Relaxed structures from a DFT study of Hf(OEt)4 adsorbed on bare TiN(100)

They can include metastable forms and reference structures, such as a clean host or a free molecule. Learned potentials proposed many of the starting structures, and made any amorphous part.

A slab (C8H20HfN80O4Ti80), relaxed in rev-vdW-DF2 with the first 80 atoms held:
193
Lattice="13.3772 0 0 0 13.3772 0 0 0 30.042" pbc="T T F"
N 0 0 5.007
N 6.688 0 5.007
Ti 4.683 0.669 5.007
Ti 11.371 0.669 5.007
N 2.676 1.338 5.007
N 9.364 1.338 5.007
Ti 0.669 2.007 5.007
Ti 7.357 2.007 5.007
N 5.351 2.676 5.007
N 12.04 2.676 5.007
Ti 3.345 3.345 5.007
Ti 10.033 3.345 5.007
N 1.338 4.014 5.007
N 8.026 4.014 5.007
Ti 6.019 4.683 5.007
Ti 12.709 4.683 5.007
N 4.014 5.351 5.007
N 10.702 5.351 5.007
Ti 2.007 6.019 5.007
Ti 8.695 6.019 5.007
N 0 6.688 5.007
N 6.688 6.688 5.007
Ti 4.683 7.357 5.007
Ti 11.371 7.357 5.007
N 2.676 8.026 5.007
N 9.364 8.026 5.007
Ti 0.669 8.695 5.007
Ti 7.357 8.695 5.007
N 5.351 9.364 5.007
N 12.04 9.364 5.007
Ti 3.345 10.033 5.007
Ti 10.033 10.033 5.007
N 1.338 10.702 5.007
N 8.026 10.702 5.007
Ti 6.019 11.371 5.007
Ti 12.709 11.371 5.007
N 4.014 12.04 5.007
N 10.702 12.04 5.007
Ti 2.007 12.709 5.007
Ti 8.695 12.709 5.007
Ti 0 0 7.122
Ti 6.688 0 7.122
N 4.683 0.669 7.122
N 11.371 0.669 7.122
Ti 2.676 1.338 7.122
Ti 9.364 1.338 7.122
N 0.669 2.007 7.122
N 7.357 2.007 7.122
Ti 5.351 2.676 7.122
Ti 12.04 2.676 7.122
N 3.345 3.345 7.122
N 10.033 3.345 7.122
Ti 1.338 4.014 7.122
Ti 8.026 4.014 7.122
N 6.019 4.683 7.122
N 12.709 4.683 7.122
Ti 4.014 5.351 7.122
Ti 10.702 5.351 7.122
N 2.007 6.019 7.122
N 8.695 6.019 7.122
Ti 0 6.688 7.122
Ti 6.688 6.688 7.122
N 4.683 7.357 7.122
N 11.371 7.357 7.122
Ti 2.676 8.026 7.122
Ti 9.364 8.026 7.122
N 0.669 8.695 7.122
N 7.357 8.695 7.122
Ti 5.351 9.364 7.122
Ti 12.04 9.364 7.122
N 3.345 10.033 7.122
N 10.033 10.033 7.122
Ti 1.338 10.702 7.122
Ti 8.026 10.702 7.122
N 6.019 11.371 7.122
N 12.709 11.371 7.122
Ti 4.014 12.04 7.122
Ti 10.702 12.04 7.122
N 2.007 12.709 7.122
N 8.695 12.709 7.122
N 6.687 0.002 9.249
Ti 4.659 0.657 9.24
Ti 11.388 0.664 9.244
N 9.365 1.338 9.25
Ti 0.682 1.984 9.24
Ti 7.355 2.009 9.222
Ti 3.339 3.328 9.244
Ti 10.027 3.349 9.226
N 1.336 4.012 9.249
Ti 6.024 4.688 9.226
Ti 12.706 4.68 9.223
Ti 2.007 6.02 9.218
Ti 8.695 6.02 9.229
Ti 4.684 7.36 9.223
Ti 11.366 7.352 9.225
N 2.678 8.028 9.249
Ti 0.674 8.711 9.244
Ti 7.364 8.691 9.226
Ti 10.036 10.031 9.222
Ti 3.332 10.056 9.24
N 8.025 10.702 9.25
Ti 6.003 11.376 9.244
Ti 12.731 11.383 9.24
N 10.704 12.038 9.249
Ti 8.695 12.709 9.217
N 0.002 0 9.264
N 2.675 1.336 9.264
N 5.351 2.675 9.253
N 12.041 2.675 9.25
N 8.025 4.014 9.25
N 4.014 5.349 9.251
N 10.702 5.35 9.25
N 0 6.69 9.251
N 6.689 6.69 9.25
N 9.366 8.026 9.25
N 5.35 9.364 9.25
N 12.04 9.365 9.253
N 1.338 10.703 9.264
N 4.012 12.04 9.264
Ti 2.007 12.709 9.352
Ti 6.713 0.019 11.239
Ti 9.37 1.338 11.24
Ti 5.375 2.685 11.242
Ti 12.029 2.699 11.238
Ti 1.318 4.038 11.237
Ti 8.028 4.013 11.245
Ti 4.015 5.343 11.242
Ti 10.702 5.352 11.245
Ti -0.001 6.696 11.242
Ti 6.689 6.688 11.245
Ti 2.696 8.002 11.237
Ti 9.363 8.027 11.245
Ti 5.362 9.34 11.238
Ti 12.016 9.354 11.242
Ti 8.02 10.701 11.24
Ti 10.678 12.02 11.239
Ti 13.267 0.044 11.357
N 4.71 0.682 11.367
N 11.337 0.68 11.403
Ti 2.717 1.452 11.358
N 0.655 2.034 11.366
N 7.363 2.012 11.401
N 3.357 3.379 11.408
N 10.029 3.353 11.403
N 6.029 4.686 11.402
N 12.704 4.688 11.402
N 2.007 6.02 11.398
N 8.695 6.02 11.401
N 4.687 7.352 11.402
N 11.362 7.353 11.401
N 0.657 8.661 11.408
N 7.361 8.687 11.403
N 3.358 10.005 11.366
N 10.028 10.028 11.401
Ti 1.297 10.587 11.358
N 6.054 11.359 11.403
N 12.681 11.357 11.367
Ti 4.124 11.995 11.356
N 2.007 12.708 11.449
N 8.695 12.708 11.398
Hf 2.007 12.708 13.439
O 2.626 1.313 13.556
O 1.39 10.725 13.556
O 3.976 12.084 13.566
O 0.038 13.331 13.566
H 11.593 12.393 13.844
H 5.794 13.029 13.846
H 11.248 1.499 14.032
H 1.14 2.67 14.034
H 2.885 9.374 14.024
H 6.152 10.546 14.024
H 2.821 3.278 14.139
H 1.207 8.761 14.143
C 2.173 2.405 14.341
C 1.853 9.636 14.339
C 5.08 12.386 14.403
C 12.31 13.03 14.403
C 11.622 0.917 14.888
C 5.776 11.123 14.883
H 12.653 12.422 15.264
H 4.736 12.988 15.267
H 10.766 0.667 15.534
H 12.319 1.547 15.461
H 5.083 10.488 15.454
H 6.631 11.376 15.529
C 2.202 2.058 15.822
C 1.835 9.984 15.82
H 1.533 1.208 16.039
H 2.505 10.836 16.03
H 3.222 1.793 16.139
H 0.818 10.248 16.145
H 1.861 2.91 16.429
H 2.183 9.133 16.425

A slab (C8H20HfN80O4Ti80), relaxed in vdW-DF2 with the first 80 atoms held:
193
Lattice="13.6898 0 0 0 13.6898 0 0 0 30.744" pbc="T T F"
N 0 0 5.124
N 6.845 0 5.124
Ti 4.792 0.685 5.124
Ti 11.637 0.685 5.124
N 2.738 1.369 5.124
N 9.583 1.369 5.124
Ti 0.685 2.054 5.124
Ti 7.529 2.054 5.124
N 5.476 2.738 5.124
N 12.321 2.738 5.124
Ti 3.423 3.423 5.124
Ti 10.268 3.423 5.124
N 1.369 4.107 5.124
N 8.214 4.107 5.124
Ti 6.16 4.792 5.124
Ti 13.006 4.792 5.124
N 4.107 5.476 5.124
N 10.952 5.476 5.124
Ti 2.054 6.16 5.124
Ti 8.898 6.16 5.124
N 0 6.845 5.124
N 6.845 6.845 5.124
Ti 4.792 7.529 5.124
Ti 11.637 7.529 5.124
N 2.738 8.214 5.124
N 9.583 8.214 5.124
Ti 0.685 8.898 5.124
Ti 7.529 8.898 5.124
N 5.476 9.583 5.124
N 12.321 9.583 5.124
Ti 3.423 10.268 5.124
Ti 10.268 10.268 5.124
N 1.369 10.952 5.124
N 8.214 10.952 5.124
Ti 6.16 11.637 5.124
Ti 13.006 11.637 5.124
N 4.107 12.321 5.124
N 10.952 12.321 5.124
Ti 2.054 13.006 5.124
Ti 8.898 13.006 5.124
Ti 0 0 7.288
Ti 6.845 0 7.288
N 4.792 0.685 7.288
N 11.637 0.685 7.288
Ti 2.738 1.369 7.288
Ti 9.583 1.369 7.288
N 0.685 2.054 7.288
N 7.529 2.054 7.288
Ti 5.476 2.738 7.288
Ti 12.321 2.738 7.288
N 3.423 3.423 7.288
N 10.268 3.423 7.288
Ti 1.369 4.107 7.288
Ti 8.214 4.107 7.288
N 6.16 4.792 7.288
N 13.006 4.792 7.288
Ti 4.107 5.476 7.288
Ti 10.952 5.476 7.288
N 2.054 6.16 7.288
N 8.898 6.16 7.288
Ti 0 6.845 7.288
Ti 6.845 6.845 7.288
N 4.792 7.529 7.288
N 11.637 7.529 7.288
Ti 2.738 8.214 7.288
Ti 9.583 8.214 7.288
N 0.685 8.898 7.288
N 7.529 8.898 7.288
Ti 5.476 9.583 7.288
Ti 12.321 9.583 7.288
N 3.423 10.268 7.288
N 10.268 10.268 7.288
Ti 1.369 10.952 7.288
Ti 8.214 10.952 7.288
N 6.16 11.637 7.288
N 13.006 11.637 7.288
Ti 4.107 12.321 7.288
Ti 10.952 12.321 7.288
N 2.054 13.006 7.288
N 8.898 13.006 7.288
Ti 7.528 2.058 9.435
Ti 10.259 3.43 9.44
Ti 6.168 4.799 9.44
Ti 13.001 4.791 9.436
Ti 2.054 6.161 9.428
Ti 8.899 6.16 9.447
Ti 4.796 7.53 9.436
Ti 11.629 7.522 9.44
Ti 7.538 8.891 9.44
Ti 10.269 10.263 9.435
Ti 8.898 13.005 9.428
N 0.003 0 9.499
N 6.844 0.003 9.477
Ti 4.758 0.666 9.471
Ti 11.657 0.68 9.466
N 2.738 1.367 9.499
N 9.585 1.37 9.476
Ti 0.704 2.02 9.47
N 5.478 2.737 9.48
N 12.322 2.74 9.477
Ti 3.418 3.402 9.464
N 1.367 4.107 9.476
N 8.213 4.108 9.476
N 4.108 5.474 9.477
N 10.951 5.476 9.476
N -0.001 6.847 9.477
N 6.846 6.845 9.476
N 2.74 8.214 9.476
N 9.583 8.213 9.476
Ti 0.689 8.919 9.464
N 5.475 9.581 9.477
N 12.319 9.584 9.48
Ti 3.403 10.302 9.47
N 1.369 10.955 9.499
N 8.212 10.951 9.476
Ti 6.14 11.641 9.466
Ti 13.039 11.655 9.47
N 4.104 12.321 9.499
N 10.953 12.319 9.477
Ti 2.054 13.005 9.599
Ti 6.883 0.033 11.506
Ti 9.598 1.369 11.509
Ti 5.518 2.751 11.511
Ti 12.307 2.779 11.506
Ti 1.335 4.147 11.503
Ti 8.22 4.106 11.515
Ti 4.108 5.459 11.511
Ti 10.953 5.482 11.515
Ti 6.844 6.839 11.515
Ti -0.001 6.862 11.511
Ti 2.772 8.175 11.503
Ti 9.577 8.215 11.515
Ti 5.49 9.542 11.506
Ti 12.28 9.57 11.51
Ti 8.199 10.952 11.509
Ti 10.914 12.288 11.506
Ti 13.541 0.059 11.646
N 4.827 0.701 11.624
Ti 2.795 1.521 11.648
N 0.667 2.09 11.624
N 3.44 10.231 11.624
Ti 1.312 10.8 11.648
N 12.97 11.62 11.624
Ti 4.256 12.262 11.646
N 11.598 0.701 11.67
N 7.538 2.059 11.657
N 10.265 3.435 11.656
N 3.438 3.461 11.673
N 6.174 4.794 11.655
N 12.999 4.801 11.657
N 2.054 6.161 11.651
N 8.899 6.161 11.654
N 4.798 7.521 11.657
N 11.623 7.527 11.655
N 0.669 8.86 11.673
N 7.532 8.886 11.656
N 10.259 10.262 11.657
N 6.199 11.62 11.67
N 8.899 13.005 11.651
N 2.054 13.005 11.75
Hf 2.054 13.006 13.761
O 2.695 1.327 13.886
O 1.411 10.995 13.886
O 4.053 12.362 13.893
O 0.054 13.649 13.893
H 11.889 12.797 14.275
H 5.906 13.217 14.276
H 11.649 1.603 14.477
H 1.273 2.72 14.481
H 2.959 3.28 14.504
H 1.146 9.043 14.508
H 2.833 9.601 14.481
H 6.152 10.721 14.474
C 2.305 2.431 14.727
C 1.802 9.892 14.729
C 5.147 12.617 14.797
C 12.649 13.395 14.796
C 12.038 1.012 15.309
C 5.761 11.31 15.307
H 13.01 12.787 15.637
H 4.785 13.223 15.638
H 12.786 1.608 15.838
H 5.014 10.712 15.836
H 11.213 0.801 15.996
H 6.585 11.522 15.995
C 2.409 2.057 16.21
C 1.701 10.269 16.211
H 2.376 11.098 16.45
H 1.735 1.227 16.452
H 3.43 1.763 16.463
H 0.68 10.565 16.465
H 2.127 2.906 16.839
H 1.982 9.421 16.841
